Relaxed structures from a DFT study of In(EtCp) adsorbed on hydroxylated α-Al2O3(0001), with 15.3 bridging OH per nm²

They can include metastable forms and reference structures, such as a clean host or a free molecule. Learned potentials proposed many of the starting structures, and made any amorphous part.

A slab (Al49C7H30InO84), relaxed in r2SCAN+rVV10 with the first 35 atoms held:
171
Lattice="12.5758 0 0 -6.2879 10.891 0 0 0 28" pbc="T T F"
Al 0.001 0 5
Al 8.085 1.556 5
Al 3.594 3.112 5
Al -0.897 4.668 5
Al 7.187 6.224 5
Al 2.696 7.78 5
Al -1.796 9.335 5
O 11.002 0.59 5.137
O 1.299 1.069 5.137
O 3.871 1.453 5.137
O 6.511 2.146 5.137
O 9.383 2.625 5.137
O -0.621 3.009 5.137
O 2.019 3.702 5.137
O 4.892 4.181 5.137
O 7.464 4.565 5.137
O -2.472 5.258 5.137
O 0.401 5.737 5.137
O 2.972 6.121 5.137
O 5.612 6.814 5.137
O -4.091 7.293 5.137
O -1.519 7.677 5.137
O 1.121 8.369 5.137
O 3.994 8.848 5.137
O 6.565 9.233 5.137
O -3.37 9.925 5.137
O -0.498 10.404 5.137
O 2.074 10.789 5.137
Al 5.391 1.038 6.002
Al 0.899 2.594 6.002
Al 8.984 4.149 6.002
Al 4.492 5.705 6.002
Al 0.001 7.261 6.002
Al -4.49 8.817 6.002
Al 3.594 10.373 6.002
Al 2.695 0.519 6.28
Al 10.78 2.075 6.281
Al 6.289 3.631 6.281
Al 1.797 5.187 6.281
Al -2.694 6.742 6.281
Al 5.39 8.298 6.282
Al 0.899 9.854 6.281
O 4.275 0.065 7.281
O 6.788 0.559 7.279
O 9.597 0.933 7.279
O -0.217 1.622 7.279
O 2.297 2.115 7.277
O 5.107 2.489 7.278
O 7.868 3.177 7.281
O 10.382 3.671 7.279
O 0.614 4.045 7.279
O 3.378 4.733 7.28
O 5.891 5.226 7.279
O 8.699 5.601 7.279
O -1.114 6.289 7.281
O 1.399 6.782 7.279
O 4.208 7.156 7.279
O 6.971 7.844 7.281
O -3.092 8.339 7.279
O -0.283 8.712 7.279
O 2.479 9.4 7.28
O 4.992 9.894 7.278
O -4.774 10.268 7.279
Al 0.001 -0.001 8.149
Al 3.594 3.11 8.149
Al -1.795 9.334 8.149
Al 8.086 1.554 8.152
Al -0.898 4.666 8.152
Al 7.187 6.222 8.152
Al 2.697 7.777 8.152
Al 5.388 1.039 8.61
Al 0.895 2.596 8.61
Al 8.98 4.15 8.612
Al 4.489 5.705 8.613
Al -0.001 7.261 8.612
Al -4.495 8.817 8.612
Al 3.59 10.372 8.612
O 8.36 0.12 9.465
O 11.184 0.478 9.467
O 1.108 0.963 9.459
O 3.869 1.674 9.46
O 6.695 2.033 9.469
O 9.196 2.52 9.467
O -0.623 3.231 9.465
O 2.204 3.593 9.462
O 4.707 4.074 9.467
O 7.463 4.789 9.465
O -2.289 5.145 9.468
O 0.213 5.631 9.467
O 2.971 6.343 9.465
O 5.797 6.701 9.469
O 8.299 7.189 9.468
O -1.523 7.9 9.462
O 1.305 8.257 9.467
O 3.806 8.742 9.465
O 6.563 9.455 9.462
O -3.188 9.814 9.475
O -0.685 10.3 9.469
Al 2.686 0.523 10.382
Al 10.779 2.072 10.389
Al 6.291 3.629 10.389
Al 1.798 5.183 10.389
Al -2.694 6.74 10.387
Al 5.39 8.296 10.389
Al 0.903 9.852 10.39
Al 12.551 0.015 10.717
Al 8.063 1.575 10.725
Al 3.574 3.132 10.718
Al -0.921 4.687 10.724
Al 7.164 6.244 10.725
Al 2.673 7.797 10.724
Al -1.813 9.351 10.716
O 6.936 0.443 11.612
H 4.831 0.624 11.614
O 9.605 1.099 11.57
O -0.419 1.539 11.629
O 2.435 2.003 11.577
H 0.331 2.16 11.63
O 5.113 2.648 11.563
O 7.661 3.096 11.629
O -2.045 3.554 11.611
O 0.62 4.209 11.568
O 3.17 4.648 11.631
O 6.039 5.109 11.609
O 8.707 5.771 11.57
O -1.321 6.21 11.627
O 1.546 6.666 11.608
H -0.563 6.819 11.647
O 4.214 7.321 11.57
O 6.762 7.765 11.629
O -2.933 8.228 11.623
O -0.274 8.878 11.563
O 2.272 9.319 11.628
O 5.136 9.777 11.601
O -4.769 10.442 11.573
O -2.206 10.889 11.626
H 8.415 3.71 11.653
H 3.921 5.265 11.657
H 7.511 8.383 11.658
H 3.027 9.931 11.654
H 7.321 0.156 12.443
H 2.755 1.75 12.447
H -1.656 3.276 12.443
H 6.422 4.826 12.442
H 1.926 6.387 12.444
H -2.517 7.918 12.432
H 5.516 9.501 12.439
H 9.766 1.359 12.477
H 5.286 2.872 12.477
H 0.792 4.45 12.479
H 8.873 6.026 12.477
H 4.383 7.58 12.476
H -0.098 9.09 12.479
H -4.659 10.738 12.48
H 1.166 1.349 13.869
H 3.377 2.851 14.167
H 6.978 9.213 14.202
H 5.86 10.589 14.218
In -2.3 10.498 14.388
C 1.906 1.236 14.652
C 3.066 2.043 14.818
C 6.273 9.776 14.822
H 5.449 9.108 15.085
C 1.794 0.38 15.782
C 3.667 1.682 16.048
C -5.62 10.325 16.07
H 4.564 2.116 16.465
C 2.884 0.665 16.635
H -5.251 9.5 16.686
H 6.206 10.841 16.683
H 3.086 0.171 17.575

A slab (Al49C7H30InO84), relaxed in r2SCAN+rVV10 with the first 35 atoms held:
171
Lattice="12.5758 0 0 -6.2879 10.891 0 0 0 28" pbc="T T F"
Al 0.001 0 5
Al 8.085 1.556 5
Al 3.594 3.112 5
Al -0.897 4.668 5
Al 7.187 6.224 5
Al 2.696 7.78 5
Al -1.796 9.335 5
O 11.002 0.59 5.137
O 1.299 1.069 5.137
O 3.871 1.453 5.137
O 6.511 2.146 5.137
O 9.383 2.625 5.137
O -0.621 3.009 5.137
O 2.019 3.702 5.137
O 4.892 4.181 5.137
O 7.464 4.565 5.137
O -2.472 5.258 5.137
O 0.401 5.737 5.137
O 2.972 6.121 5.137
O 5.612 6.814 5.137
O -4.091 7.293 5.137
O -1.519 7.677 5.137
O 1.121 8.369 5.137
O 3.994 8.848 5.137
O 6.565 9.233 5.137
O -3.37 9.925 5.137
O -0.498 10.404 5.137
O 2.074 10.789 5.137
Al 5.391 1.038 6.002
Al 0.899 2.594 6.002
Al 8.984 4.149 6.002
Al 4.492 5.705 6.002
Al 0.001 7.261 6.002
Al -4.49 8.817 6.002
Al 3.594 10.373 6.002
Al 2.695 0.519 6.28
Al 10.78 2.075 6.281
Al 6.289 3.631 6.281
Al 1.797 5.187 6.281
Al -2.694 6.742 6.281
Al 5.39 8.298 6.282
Al 0.899 9.854 6.281
O 4.276 0.065 7.28
O 6.789 0.559 7.279
O 9.598 0.933 7.279
O -0.217 1.622 7.279
O 2.297 2.115 7.276
O 5.107 2.489 7.277
O 7.869 3.177 7.281
O 10.382 3.671 7.279
O 0.613 4.045 7.278
O 3.378 4.734 7.279
O 5.891 5.227 7.279
O 8.699 5.601 7.28
O -1.114 6.289 7.281
O 1.399 6.782 7.279
O 4.208 7.156 7.28
O 6.971 7.844 7.282
O -3.092 8.338 7.279
O -0.283 8.712 7.279
O 2.479 9.4 7.281
O 4.992 9.894 7.279
O -4.775 10.267 7.279
Al 3.594 3.111 8.147
Al -1.795 9.334 8.148
Al 0.001 -0.001 8.15
Al 8.087 1.555 8.152
Al -0.898 4.667 8.152
Al 7.188 6.221 8.153
Al 2.696 7.778 8.153
Al 5.389 1.039 8.608
Al 0.894 2.596 8.61
Al 8.98 4.15 8.613
Al 4.49 5.706 8.613
Al -0.001 7.261 8.612
Al -4.495 8.816 8.612
Al 3.591 10.373 8.613
O 8.36 0.12 9.465
O 11.185 0.477 9.469
O 1.107 0.962 9.457
O 3.868 1.675 9.455
O 6.694 2.033 9.469
O 9.197 2.52 9.467
O -0.623 3.232 9.464
O 2.204 3.595 9.46
O 4.706 4.075 9.465
O 7.462 4.788 9.465
O -2.289 5.146 9.469
O 0.213 5.632 9.467
O 2.971 6.343 9.466
O 5.797 6.701 9.469
O 8.299 7.189 9.469
O -1.522 7.901 9.463
O 1.305 8.257 9.468
O 3.808 8.743 9.468
O 6.564 9.455 9.465
O -3.187 9.814 9.47
O -0.685 10.3 9.468
Al 2.686 0.522 10.374
Al 10.781 2.073 10.39
Al 6.29 3.628 10.391
Al 1.797 5.184 10.39
Al -2.694 6.742 10.39
Al 5.391 8.295 10.39
Al 0.903 9.852 10.389
Al 12.554 0.018 10.722
Al 8.065 1.576 10.724
Al 3.571 3.131 10.713
Al -0.921 4.688 10.725
Al 7.164 6.242 10.726
Al 2.674 7.798 10.724
Al -1.814 9.352 10.716
O 4.084 0.006 11.617
O 6.937 0.445 11.611
H 4.83 0.633 11.582
O 9.606 1.099 11.569
O -0.418 1.541 11.628
O 2.427 2.002 11.566
H 0.335 2.158 11.636
O 5.108 2.649 11.563
O 7.661 3.095 11.629
O -2.045 3.554 11.611
O 0.621 4.213 11.57
O 3.172 4.646 11.634
O 6.038 5.108 11.608
O 8.707 5.771 11.57
O -1.322 6.211 11.627
O 1.547 6.666 11.609
H -0.566 6.823 11.649
O 4.215 7.321 11.57
O 6.763 7.763 11.631
O -2.936 8.232 11.62
O -0.276 8.881 11.566
O 2.272 9.32 11.629
O 5.143 9.778 11.612
O -4.764 10.438 11.571
H 8.413 3.712 11.655
H 3.925 5.261 11.653
H 7.516 8.378 11.658
H 3.024 9.935 11.654
H 7.319 0.157 12.444
H 2.745 1.754 12.439
H -1.655 3.274 12.443
H 6.413 4.823 12.445
H 1.927 6.389 12.446
H -2.532 7.933 12.438
H 5.535 9.494 12.442
H 9.771 1.352 12.477
H 5.26 2.894 12.476
H 0.784 4.458 12.48
H 8.872 6.022 12.479
H 4.382 7.577 12.477
H -0.103 9.11 12.48
H -4.614 10.713 12.477
H 3.191 3.132 13.854
H 1.278 1.259 14.112
H 5.145 4.339 14.226
H 6.306 2.996 14.322
In 4.354 0.039 14.418
C 3.132 2.392 14.642
C 2.119 1.402 14.779
C 5.833 3.805 14.888
H 6.618 4.507 15.177
C 3.966 2.338 15.791
C 2.331 0.738 16.013
C 5.096 3.269 16.112
H -4.562 10.829 16.413
C 3.46 1.317 16.63
H 4.702 4.118 16.683
H 5.802 2.765 16.778
H 3.885 1.023 17.58

A slab (Al49C7H30InO84), relaxed in r2SCAN+rVV10 with the first 35 atoms held:
171
Lattice="12.5758 0 0 -6.2879 10.891 0 0 0 28" pbc="T T F"
Al 0.001 0 5
Al 8.085 1.556 5
Al 3.594 3.112 5
Al -0.897 4.668 5
Al 7.187 6.224 5
Al 2.696 7.78 5
Al -1.796 9.335 5
O 11.002 0.59 5.137
O 1.299 1.069 5.137
O 3.871 1.453 5.137
O 6.511 2.146 5.137
O 9.383 2.625 5.137
O -0.621 3.009 5.137
O 2.019 3.702 5.137
O 4.892 4.181 5.137
O 7.464 4.565 5.137
O -2.472 5.258 5.137
O 0.401 5.737 5.137
O 2.972 6.121 5.137
O 5.612 6.814 5.137
O -4.091 7.293 5.137
O -1.519 7.677 5.137
O 1.121 8.369 5.137
O 3.994 8.848 5.137
O 6.565 9.233 5.137
O -3.37 9.925 5.137
O -0.498 10.404 5.137
O 2.074 10.789 5.137
Al 5.391 1.038 6.002
Al 0.899 2.594 6.002
Al 8.984 4.149 6.002
Al 4.492 5.705 6.002
Al 0.001 7.261 6.002
Al -4.49 8.817 6.002
Al 3.594 10.373 6.002
Al 2.695 0.519 6.281
Al 10.78 2.075 6.281
Al 6.289 3.631 6.281
Al 1.797 5.187 6.281
Al -2.694 6.743 6.281
Al 5.39 8.299 6.281
Al 0.899 9.854 6.28
O 4.275 0.066 7.282
O 6.788 0.56 7.278
O 9.597 0.933 7.278
O -0.215 1.622 7.279
O 2.298 2.115 7.279
O 5.106 2.489 7.28
O 7.868 3.177 7.282
O 10.382 3.671 7.279
O 0.615 4.045 7.279
O 3.377 4.732 7.281
O 5.891 5.226 7.279
O 8.7 5.6 7.279
O -1.115 6.289 7.281
O 1.399 6.783 7.279
O 4.208 7.155 7.278
O 6.97 7.844 7.28
O -3.092 8.339 7.279
O -0.284 8.712 7.279
O 2.477 9.401 7.279
O 4.992 9.894 7.276
O -4.774 10.268 7.279
Al 2.697 7.779 8.149
Al 8.086 1.554 8.152
Al 3.595 3.11 8.152
Al -0.897 4.666 8.151
Al 7.187 6.222 8.152
Al -1.796 9.334 8.151
Al -6.287 10.89 8.15
Al 5.387 1.039 8.612
Al 0.896 2.593 8.611
Al 8.98 4.15 8.612
Al 4.49 5.706 8.611
Al -0.003 7.261 8.611
Al -4.496 8.818 8.613
Al 3.592 10.373 8.611
O 8.359 0.121 9.461
O 11.188 0.483 9.457
O 1.112 0.965 9.467
O 3.868 1.676 9.466
O 6.694 2.033 9.471
O 9.195 2.52 9.467
O -0.622 3.233 9.464
O 2.203 3.589 9.47
O 4.705 4.076 9.468
O 7.462 4.788 9.465
O -2.289 5.146 9.469
O 0.213 5.631 9.466
O 2.97 6.342 9.463
O 5.795 6.7 9.47
O 8.3 7.188 9.465
O -1.52 7.9 9.466
O 1.301 8.256 9.469
O 3.804 8.74 9.459
O 6.562 9.456 9.461
O -3.188 9.812 9.47
O -0.685 10.301 9.467
Al 2.693 0.517 10.389
Al 10.781 2.072 10.384
Al 6.29 3.63 10.386
Al 1.796 5.185 10.383
Al -2.694 6.741 10.386
Al 5.388 8.296 10.396
Al 0.9 9.853 10.382
Al 12.549 0.015 10.72
Al 8.064 1.577 10.725
Al 3.571 3.132 10.723
Al -0.92 4.687 10.723
Al 7.164 6.247 10.722
Al 2.675 7.796 10.717
Al -1.82 9.356 10.721
O 6.945 0.442 11.618
H 4.82 0.603 11.649
O 9.608 1.097 11.557
O -0.424 1.538 11.631
O 2.448 1.999 11.616
O 5.113 2.655 11.57
O 7.662 3.098 11.631
O -2.046 3.554 11.608
O 0.622 4.21 11.57
O 3.171 4.655 11.63
O 6.043 5.109 11.616
H 3.922 5.273 11.648
O 8.706 5.768 11.57
O -1.319 6.208 11.632
O 1.546 6.665 11.607
O 4.207 7.327 11.578
O 6.761 7.763 11.624
O -2.938 8.221 11.617
O -0.278 8.884 11.577
O 2.276 9.324 11.617
O 5.12 9.783 11.577
H 3.04 9.927 11.633
O -4.773 10.434 11.568
O -2.219 10.877 11.631
H 0.33 2.152 11.65
H 8.419 3.709 11.651
H -0.564 6.821 11.652
H 7.499 8.393 11.658
H 7.367 0.146 12.428
H 2.856 1.705 12.433
H -1.658 3.26 12.434
H 6.461 4.812 12.428
H 1.95 6.364 12.424
H -2.519 7.925 12.428
H 9.816 1.275 12.474
H 5.279 2.923 12.473
H 0.791 4.479 12.472
H 8.869 6.045 12.471
H 4.376 7.644 12.469
H -0.142 9.198 12.471
H 5.41 9.565 12.469
H -4.631 10.701 12.476
H 2.005 8.262 13.73
H 3.199 6.077 14.125
H 5.31 7.182 14.518
H 7.077 9.185 14.532
C 5.066 8.228 14.639
C 6.009 9.293 14.646
C 2.455 8.043 14.707
H 12.005 0.607 14.794
H 1.583 6.067 14.832
C 3.762 8.776 14.772
C 5.292 10.505 14.788
C 2.568 6.535 14.892
C 3.914 10.185 14.873
H 9.389 0.002 14.961
H 1.769 8.457 15.454
H 2.999 6.28 15.863
In 5.015 9.229 17.038

A slab (Al49C7H30InO84), relaxed in r2SCAN+rVV10 with the first 35 atoms held:
171
Lattice="12.5758 0 0 -6.2879 10.891 0 0 0 28" pbc="T T F"
Al 0.001 0 5
Al 8.085 1.556 5
Al 3.594 3.112 5
Al -0.897 4.668 5
Al 7.187 6.224 5
Al 2.696 7.78 5
Al -1.796 9.335 5
O 11.002 0.59 5.137
O 1.299 1.069 5.137
O 3.871 1.453 5.137
O 6.511 2.146 5.137
O 9.383 2.625 5.137
O -0.621 3.009 5.137
O 2.019 3.702 5.137
O 4.892 4.181 5.137
O 7.464 4.565 5.137
O -2.472 5.258 5.137
O 0.401 5.737 5.137
O 2.972 6.121 5.137
O 5.612 6.814 5.137
O -4.091 7.293 5.137
O -1.519 7.677 5.137
O 1.121 8.369 5.137
O 3.994 8.848 5.137
O 6.565 9.233 5.137
O -3.37 9.925 5.137
O -0.498 10.404 5.137
O 2.074 10.789 5.137
Al 5.391 1.038 6.002
Al 0.899 2.594 6.002
Al 8.984 4.149 6.002
Al 4.492 5.705 6.002
Al 0.001 7.261 6.002
Al -4.49 8.817 6.002
Al 3.594 10.373 6.002
Al 2.696 0.519 6.281
Al 10.78 2.075 6.281
Al 6.289 3.631 6.281
Al 1.798 5.187 6.28
Al -2.695 6.743 6.28
Al 5.39 8.299 6.282
Al 0.899 9.854 6.281
O 4.275 0.065 7.282
O 6.789 0.559 7.279
O 9.598 0.933 7.28
O -0.216 1.62 7.28
O 2.297 2.114 7.278
O 5.106 2.489 7.279
O 7.868 3.177 7.282
O 10.381 3.671 7.277
O 0.615 4.044 7.277
O 3.377 4.733 7.28
O 5.891 5.227 7.279
O 8.699 5.601 7.279
O -1.116 6.289 7.278
O 1.399 6.783 7.278
O 4.208 7.156 7.28
O 6.97 7.845 7.281
O -3.093 8.338 7.279
O -0.284 8.712 7.28
O 2.478 9.4 7.281
O 4.992 9.894 7.279
O -4.775 10.268 7.28
Al -0.897 4.667 8.145
Al 8.086 1.554 8.152
Al 3.594 3.11 8.15
Al 7.187 6.222 8.152
Al 2.696 7.778 8.153
Al -1.796 9.334 8.152
Al -6.287 10.889 8.153
Al 5.387 1.037 8.613
Al 0.896 2.593 8.611
Al 8.979 4.149 8.611
Al 4.489 5.705 8.612
Al -0.003 7.263 8.61
Al -4.495 8.819 8.612
Al 3.591 10.373 8.613
O 8.36 0.12 9.466
O 11.185 0.477 9.47
O 1.112 0.965 9.469
O 3.868 1.675 9.465
O 6.695 2.033 9.469
O 9.196 2.52 9.468
O -0.628 3.23 9.456
O 2.205 3.588 9.464
O 4.707 4.075 9.466
O 7.462 4.789 9.466
O -2.29 5.146 9.467
O 0.213 5.631 9.457
O 2.969 6.343 9.464
O 5.796 6.701 9.469
O 8.298 7.188 9.467
O -1.522 7.899 9.464
O 1.304 8.256 9.47
O 3.806 8.743 9.468
O 6.563 9.456 9.466
O -3.187 9.813 9.469
O -0.684 10.298 9.468
Al 2.696 0.518 10.391
Al 10.779 2.073 10.388
Al 6.29 3.629 10.389
Al 1.796 5.183 10.383
Al -2.696 6.741 10.385
Al 5.389 8.297 10.39
Al 0.9 9.852 10.39
Al 12.553 0.019 10.725
Al 8.062 1.575 10.724
Al 3.574 3.129 10.72
Al -0.918 4.682 10.708
Al 7.164 6.244 10.724
Al 2.672 7.796 10.726
Al -1.819 9.356 10.723
O 0.623 4.207 11.54
O 6.938 0.442 11.611
O 9.605 1.103 11.572
O -0.42 1.545 11.629
O 2.445 2.004 11.612
H 0.334 2.16 11.633
O 5.114 2.654 11.567
O 7.662 3.097 11.63
O -2.042 3.561 11.611
O 3.177 4.654 11.624
O 6.04 5.111 11.612
H 3.929 5.271 11.636
O 8.707 5.77 11.573
O -1.308 6.21 11.618
O 1.544 6.662 11.609
H -0.559 6.832 11.616
O 4.215 7.322 11.566
O 6.763 7.765 11.63
O -2.942 8.221 11.61
O -0.278 8.876 11.571
O 2.271 9.317 11.633
O 5.139 9.779 11.612
O -4.769 10.436 11.571
O -2.221 10.877 11.629
H 4.819 0.602 11.654
H 8.415 3.712 11.654
H 7.515 8.382 11.651
H 3.026 9.93 11.657
H 7.33 0.158 12.441
H 2.823 1.725 12.45
H -1.647 3.284 12.443
H 6.434 4.826 12.44
H 1.917 6.376 12.447
H -2.557 7.95 12.447
H 5.527 9.492 12.442
H 9.768 1.368 12.476
H 5.284 2.901 12.476
H 0.771 4.429 12.461
H 8.857 6.049 12.477
H 4.373 7.566 12.478
H -0.114 9.133 12.478
H -4.601 10.69 12.479
H 2.178 4.26 13.759
H 0.013 2.692 14.053
H 3.627 6.041 14.076
H 2.518 7.377 14.425
C 1.494 4.272 14.6
In -0.621 5.875 14.656
C 0.359 3.43 14.766
C 3.297 6.737 14.851
H 4.147 7.374 15.11
C 1.657 5.04 15.785
C -0.178 3.679 16.051
C 2.783 5.986 16.076
H -1.04 3.192 16.484
H 3.615 5.421 16.514
C 0.622 4.667 16.675
H 2.469 6.697 16.846
H 0.473 5.07 17.667
